Relaxed surfaces of HfMoBe4 (F-43m)

Miller indices refer to the conventional cell with roughly a = 6.5 Å. A slab's termination, or an adsorbate's site, needn't be the most stable one. Unless it was free, the lattice is the bulk crystal's, which may come from another functional.

A (111) slab (12 Be, 3 Hf and 3 Mo atoms), relaxed in RPBE with the first 9 atoms held:
18
Lattice="4.6489 0 0 -2.3244 4.026 0 0 0 24.9586" pbc="T T F"
Be 0 1.346 6.448
Be -1.159 3.353 6.448
Be 1.159 3.353 6.448
Mo 2.324 1.342 7.496
Be 0 2.684 8.166
Hf 0 0 8.632
Be 2.324 0.015 10.046
Be 1.175 2.005 10.046
Be 3.473 2.005 10.046
Mo 0 0 11.466
Be 2.324 1.342 11.898
Hf 0 2.684 12.402
Be 1.165 0.672 13.843
Be 3.484 0.672 13.843
Be 2.324 2.681 13.843
Mo 0 2.684 15.143
Be 0 0 15.649
Hf 2.324 1.342 16.179

A (111) slab with H added as an adsorbate (36 Be, 1 H, 9 Hf and 9 Mo atoms), relaxed in RPBE with the first 27 atoms held:
55
Lattice="0 8.0521 0 -6.9733 4.026 0 0 0 24.9586" pbc="T T F"
Be 0 1.346 6.448
Be -5.808 3.353 6.448
Be -3.49 3.353 6.448
Be -1.159 3.353 6.448
Be -2.324 5.372 6.448
Be -5.815 7.379 6.448
Be -3.483 7.379 6.448
Be -1.166 7.379 6.448
Be -4.649 9.398 6.448
Mo -2.324 1.342 7.496
Mo -4.649 5.368 7.496
Mo 0 5.368 7.496
Be -4.649 2.684 8.166
Be 0 2.684 8.166
Be -2.324 6.71 8.166
Hf 0 0 8.632
Hf -2.324 4.026 8.632
Hf -4.649 8.052 8.632
Be -3.473 2.005 10.046
Be -1.175 2.005 10.046
Be -4.649 4.041 10.046
Be 0 4.041 10.046
Be -5.798 6.031 10.046
Be -3.5 6.031 10.046
Be -1.149 6.031 10.046
Be -2.324 8.067 10.046
Be -5.824 10.057 10.046
Mo 0 0.003 11.469
Mo -2.315 4.024 11.468
Mo -4.658 8.05 11.468
Be -2.322 1.344 11.902
Be -4.652 5.37 11.902
Be 0 5.367 11.89
Hf -4.648 2.686 12.395
Hf 0 2.683 12.422
Hf -2.325 6.712 12.395
Be -1.168 0.683 13.845
Be -2.326 2.682 13.849
Be -5.805 4.709 13.845
Be -3.483 4.699 13.848
Be -1.154 4.701 13.842
Be -4.647 6.708 13.849
Be 0 6.73 13.843
Be -5.819 8.727 13.842
Be -3.491 8.725 13.848
Mo -4.657 2.689 15.129
Mo -2.317 6.715 15.129
Mo 0 2.698 15.227
Be 0 0.046 15.656
Be -2.309 4.014 15.656
Be -4.665 8.04 15.656
Hf -4.582 5.36 16.187
Hf 0 5.375 16.175
Hf -2.391 9.386 16.187
H 0 1.381 16.597

A (111) slab with H added as an adsorbate (36 Be, 1 H, 9 Hf and 9 Mo atoms), relaxed in RPBE with the first 27 atoms held:
55
Lattice="0 8.0521 0 -6.9733 4.026 0 0 0 24.9586" pbc="T T F"
Hf -2.324 1.342 6.27
Hf -4.649 5.368 6.27
Hf 0 5.368 6.27
Be 0 0 6.801
Be -2.324 4.026 6.801
Be -4.649 8.052 6.801
Mo -4.649 2.684 7.307
Mo 0 2.684 7.307
Mo -2.324 6.71 7.307
Be -1.165 0.672 8.605
Be -2.324 2.681 8.605
Be -5.809 4.698 8.605
Be -3.489 4.698 8.605
Be -1.16 4.698 8.605
Be -4.649 6.707 8.605
Be 0 6.707 8.605
Be -5.813 8.724 8.605
Be -3.484 8.724 8.605
Hf -4.649 2.684 10.046
Hf 0 2.684 10.046
Hf -2.324 6.71 10.046
Be -2.324 1.342 10.536
Be -4.649 5.368 10.536
Be 0 5.368 10.536
Mo 0 0 10.995
Mo -2.324 4.026 10.995
Mo -4.649 8.052 10.995
Be -3.475 2.006 12.398
Be -1.177 2.005 12.405
Be -4.636 4.046 12.402
Be -0.001 4.044 12.406
Be -5.793 6.032 12.406
Be -3.503 6.03 12.406
Be -1.147 6.026 12.406
Be -2.324 8.069 12.405
Be -5.822 10.044 12.402
Hf -6.953 4.014 13.795
Hf -2.325 4.024 13.826
Hf -4.647 8.054 13.826
Be -4.634 2.675 14.285
Be -0.005 2.677 14.297
Be -2.321 6.717 14.297
Mo -2.302 1.329 15.036
Mo -4.664 5.362 14.974
Mo -0.002 5.384 14.974
Be -5.792 3.344 15.994
Be -3.493 3.363 16.019
Be -1.147 3.406 16.003
Be -6.964 5.379 16.014
Be -2.337 5.374 16.005
Be -3.523 7.342 16.003
Be -5.823 7.389 16.005
Be -1.167 7.368 16.014
Be -4.659 9.395 16.019
H -1.397 0.806 16.599

A (111) slab with H added as an adsorbate (36 Be, 1 H, 9 Hf and 9 Mo atoms), relaxed in RPBE with the first 27 atoms held:
55
Lattice="0 8.0521 0 -6.9733 4.026 0 0 0 24.9586" pbc="T T F"
Hf -2.324 1.342 6.27
Hf -4.649 5.368 6.27
Hf 0 5.368 6.27
Be 0 0 6.801
Be -2.324 4.026 6.801
Be -4.649 8.052 6.801
Mo -4.649 2.684 7.307
Mo 0 2.684 7.307
Mo -2.324 6.71 7.307
Be -1.165 0.672 8.605
Be -2.324 2.681 8.605
Be -5.809 4.698 8.605
Be -3.489 4.698 8.605
Be -1.16 4.698 8.605
Be -4.649 6.707 8.605
Be 0 6.707 8.605
Be -5.813 8.724 8.605
Be -3.484 8.724 8.605
Hf -4.649 2.684 10.046
Hf 0 2.684 10.046
Hf -2.324 6.71 10.046
Be -2.324 1.342 10.536
Be -4.649 5.368 10.536
Be 0 5.368 10.536
Mo 0 0 10.995
Mo -2.324 4.026 10.995
Mo -4.649 8.052 10.995
Be -1.179 2.002 12.403
Be -4.651 4.046 12.407
Be 0 4.044 12.397
Be -5.794 6.028 12.403
Be -3.502 6.026 12.404
Be -1.148 6.03 12.405
Be -2.322 8.072 12.407
Be -5.825 10.056 12.405
Be -3.471 10.052 12.404
Hf -2.321 4.023 13.822
Hf -4.653 8.049 13.822
Hf 0 8.051 13.82
Be -4.647 2.691 14.286
Be 0 2.675 14.274
Be -2.326 6.717 14.286
Mo -2.314 1.347 14.972
Mo 0 5.346 15.033
Mo -4.659 5.373 14.972
Be 0 1.33 15.997
Be -1.159 3.35 16.015
Be -5.801 3.363 16.01
Be -3.492 3.367 16.003
Be -2.365 5.386 15.997
Be -5.814 7.376 16.015
Be -3.482 7.393 16.003
Be -1.173 7.389 16.01
Be -4.608 9.412 15.997
H 0 4.307 16.628

A (111) slab with S added as an adsorbate (36 Be, 9 Hf, 9 Mo and 1 S atoms), relaxed in RPBE with the first 27 atoms held:
55
Lattice="0 8.0521 0 -6.9733 4.026 0 0 0 24.9586" pbc="T T F"
Be 0 1.346 6.448
Be -5.808 3.353 6.448
Be -3.49 3.353 6.448
Be -1.159 3.353 6.448
Be -2.324 5.372 6.448
Be -5.815 7.379 6.448
Be -3.483 7.379 6.448
Be -1.166 7.379 6.448
Be -4.649 9.398 6.448
Mo -2.324 1.342 7.496
Mo -4.649 5.368 7.496
Mo 0 5.368 7.496
Be -4.649 2.684 8.166
Be 0 2.684 8.166
Be -2.324 6.71 8.166
Hf 0 0 8.632
Hf -2.324 4.026 8.632
Hf -4.649 8.052 8.632
Be -3.473 2.005 10.046
Be -1.175 2.005 10.046
Be -4.649 4.041 10.046
Be 0 4.041 10.046
Be -5.798 6.031 10.046
Be -3.5 6.031 10.046
Be -1.149 6.031 10.046
Be -2.324 8.067 10.046
Be -5.824 10.057 10.046
Mo 0 -0.001 11.482
Mo -2.318 4.03 11.462
Mo -4.655 8.056 11.462
Be -2.316 1.338 11.905
Be -4.657 5.364 11.905
Be 0 5.366 11.884
Hf -4.64 2.682 12.405
Hf 0 2.686 12.401
Hf -2.334 6.708 12.405
Be -3.493 4.695 13.848
Be -1.164 4.689 13.831
Be -5.809 8.715 13.831
Be -3.481 8.721 13.848
Be -1.152 0.685 13.876
Be -2.315 2.665 13.859
Be -5.822 4.711 13.876
Be -4.658 6.691 13.859
Be 0 6.734 13.853
Mo -2.306 6.689 15.115
Mo -4.667 10.715 15.115
Mo 0 2.751 15.21
Be -2.33 3.991 15.628
Be -4.643 8.017 15.628
Be 0 8.034 15.707
Hf -4.611 5.334 16.238
Hf 0 5.328 16.155
Hf -2.362 9.36 16.238
S 0 1.348 17.328
